Relaxed structures: Fm-3m LuS(100) on Im-3m Cs(100)

5 cells of LuS(100) on 2 of Cs(100), with [031] along [01-1]; the film is strained by +3.2% and +3.2% in the plane and −0.6% along its normal. The learned potential PET-MAD placed the film on the substrate, for up to three pairs of terminations. DFT then relaxed up to 6 Å on each side of the interface, with the rest of the substrate held and the rest of the film rigid, and the same atoms of each slab alone.

The interface (8 Cs, 25 Lu and 25 S atoms), relaxed in r2SCAN+rVV10:
58
Lattice="6.1606 6.1606 0 -6.1606 6.1606 0 0 0 35.84" pbc="T T F"
Cs -3.079 3.079 6.58
Cs -3.079 9.239 6.58
Cs 0.001 6.155 9.657
Cs 0.001 12.316 9.657
Cs -2.98 3.087 12.566
Cs -2.99 9.262 12.837
Cs -6.013 6.171 15.135
Cs 0.141 6.2 15.133
S -0.374 4.386 18.324
S -4.118 5.582 18.319
S 4.593 6.801 18.327
S 0.845 7.996 18.321
S -2.839 9.272 18.322
Lu -2.845 3.113 18.594
Lu 0.874 1.926 18.661
Lu 2.132 5.557 18.659
Lu -1.657 6.825 18.669
Lu -0.394 10.458 18.668
Lu -4.075 5.572 21.049
Lu -0.382 4.345 21.051
Lu 4.552 6.812 21.051
Lu 0.858 8.04 21.05
Lu -2.842 9.272 21.06
S 0.851 1.88 21.193
S -2.842 3.111 21.159
S 2.086 5.579 21.192
S -1.61 6.805 21.197
S -0.375 10.505 21.197
Lu 0.854 1.88 23.796
Lu -2.842 3.112 23.796
S -0.378 4.344 23.796
S -4.074 5.576 23.796
Lu 2.086 5.576 23.796
Lu -1.61 6.808 23.796
S 4.55 6.808 23.796
S 0.854 8.04 23.796
S -2.842 9.272 23.796
Lu -0.378 10.504 23.796
S 0.854 1.882 26.422
S -2.842 3.114 26.422
S 2.086 5.578 26.422
S -1.61 6.81 26.422
S -0.378 10.506 26.422
Lu -0.378 4.346 26.478
Lu -4.074 5.578 26.478
Lu 4.55 6.81 26.478
Lu 0.854 8.042 26.478
Lu -2.842 9.275 26.478
Lu 0.857 1.878 28.971
Lu -2.839 3.11 28.971
Lu 2.089 5.574 28.971
Lu -1.607 6.806 28.971
Lu -0.375 10.502 28.971
S -0.374 4.343 29.252
S -4.07 5.575 29.252
S 4.555 6.808 29.252
S 0.858 8.04 29.252
S -2.838 9.272 29.252

The strained slab of Fm-3m LuS(100) alone (25 Lu and 25 S atoms), relaxed in r2SCAN+rVV10:
50
Lattice="6.1606 6.1606 0 -6.1606 6.1606 0 0 0 24" pbc="T T F"
S -0.378 4.34 6.518
S -4.075 5.573 6.518
S 4.55 6.805 6.518
S 0.854 8.037 6.518
S -2.843 9.269 6.518
Lu 0.854 1.876 6.87
Lu -2.842 3.108 6.87
Lu 2.086 5.572 6.87
Lu -1.61 6.805 6.87
Lu -0.378 10.501 6.87
Lu -0.379 4.342 9.266
Lu -4.075 5.574 9.266
Lu 4.549 6.806 9.266
Lu 0.853 8.038 9.266
Lu -2.843 9.27 9.266
S 0.853 1.878 9.401
S -2.843 3.11 9.401
S 2.085 5.574 9.401
S -1.611 6.806 9.401
S -0.379 10.502 9.401
Lu 0.853 1.878 12.001
Lu -2.844 3.11 12.001
S -0.379 4.342 12.001
S -4.076 5.574 12.001
Lu 2.085 5.574 12.001
Lu -1.611 6.806 12.001
S 4.549 6.806 12.001
S 0.853 8.038 12.001
S -2.844 9.27 12.001
Lu -0.379 10.503 12.001
S 0.853 1.88 14.626
S -2.843 3.112 14.626
S 2.085 5.576 14.626
S -1.611 6.808 14.626
S -0.379 10.504 14.626
Lu -0.379 4.344 14.682
Lu -4.075 5.576 14.682
Lu 4.549 6.809 14.682
Lu 0.853 8.041 14.682
Lu -2.843 9.273 14.682
Lu 0.856 1.876 17.175
Lu -2.84 3.108 17.175
Lu 2.088 5.572 17.175
Lu -1.608 6.804 17.175
Lu -0.376 10.501 17.175
S -0.375 4.342 17.456
S -4.071 5.574 17.456
S 4.553 6.806 17.456
S 0.857 8.038 17.456
S -2.839 9.27 17.456
